Relaxed structures: Pm-3m LaSn3(111) on P-3m1 La2O3(0001)

1 cell of LaSn3(111) on 3 of La2O3(0001), with [1-10] along [1-100]; the film is strained by +0.5% and +0.5% in the plane and −0.2% along its normal. The learned potential PET-MAD placed the film on the substrate, for up to three pairs of terminations. DFT then relaxed up to 6 Å on each side of the interface, with the rest of the substrate held and the rest of the film rigid, and the same atoms of each slab alone.

The interface (23 La, 27 O and 15 Sn atoms), relaxed in r2SCAN+rVV10:
65
Lattice="0 6.7967 0 -5.8861 -3.3984 0 0 0 43.2" pbc="T T F"
O -3.925 2.262 6.553
O -0.001 2.262 6.553
O -1.963 5.66 6.553
La -1.965 1.127 7.181
La -3.927 4.525 7.181
La -0.003 4.525 7.181
O -5.883 -3.392 8.716
O -3.922 0.007 8.716
O -1.959 3.405 8.716
La -1.965 -1.135 10.211
La -3.927 2.263 10.211
La -0.003 2.263 10.211
O -3.922 -2.265 10.884
O -5.884 1.134 10.884
O -1.96 1.134 10.884
O -1.962 -1.133 12.65
O -3.924 2.266 12.65
O 0 2.266 12.65
La -3.924 -2.266 13.308
La -1.962 1.133 13.308
La 0 4.531 13.308
O -3.924 0 14.799
O 0 0 14.799
O -1.962 3.398 14.799
La -1.962 -1.133 16.289
La -3.924 2.266 16.289
La 0 2.266 16.289
O -3.924 -2.266 16.947
O -1.962 1.133 16.947
O 0 4.531 16.947
O -3.948 2.203 18.744
O -0.043 2.319 18.745
O -1.895 5.674 18.744
La -3.925 -2.266 19.376
La -5.885 1.134 19.432
La -1.962 1.131 19.402
O -5.747 -3.163 20.898
O -3.79 -0.242 20.9
O -2.24 3.401 20.906
O -0.001 4.532 22.321
La -5.882 -1.177 22.362
La -2.006 -1.121 22.368
La -3.892 2.295 22.372
O -1.964 1.13 22.808
O -3.932 -2.263 23.441
La -3.93 -2.245 25.721
Sn -4.115 1.16 25.821
Sn -0.876 3.046 25.784
Sn -0.901 6.101 25.817
Sn -4.905 -0.487 28.465
Sn -4.896 2.879 28.491
Sn -1.926 4.596 28.465
La -1.949 1.194 28.554
Sn -5.87 -2.188 31.271
Sn -2.927 -0.489 31.271
La -5.87 1.21 31.271
Sn -2.927 2.909 31.271
La -3.911 -2.189 33.94
Sn -3.991 1.211 34.014
Sn -0.923 2.982 34.013
Sn -0.93 6.248 34.007
La -1.948 1.213 36.549
Sn -4.992 -0.305 36.719
Sn -4.985 2.746 36.718
Sn -1.748 4.612 36.723

The strained slab of Pm-3m LaSn3(111) alone (5 La and 15 Sn atoms), relaxed in r2SCAN+rVV10:
20
Lattice="0 6.7967 0 -5.8861 -3.3984 0 0 0 24" pbc="T T F"
Sn -4.168 1.142 6.514
Sn -0.926 3.026 6.502
Sn -0.939 6.074 6.512
La -3.98 -2.265 6.678
Sn -4.968 -0.502 9.223
Sn -4.97 2.818 9.236
Sn -1.958 4.558 9.223
La -2.003 1.158 9.282
Sn -2.98 -0.534 12.001
Sn -0.037 1.165 12.001
Sn -2.98 2.865 12.001
La -0.037 4.564 12.001
La -3.963 -2.234 14.67
Sn -4.044 1.167 14.744
Sn -0.976 2.938 14.743
Sn -0.983 6.204 14.737
La -2.001 1.169 17.279
Sn -5.045 -0.35 17.45
Sn -5.038 2.702 17.448
Sn -1.8 4.568 17.454
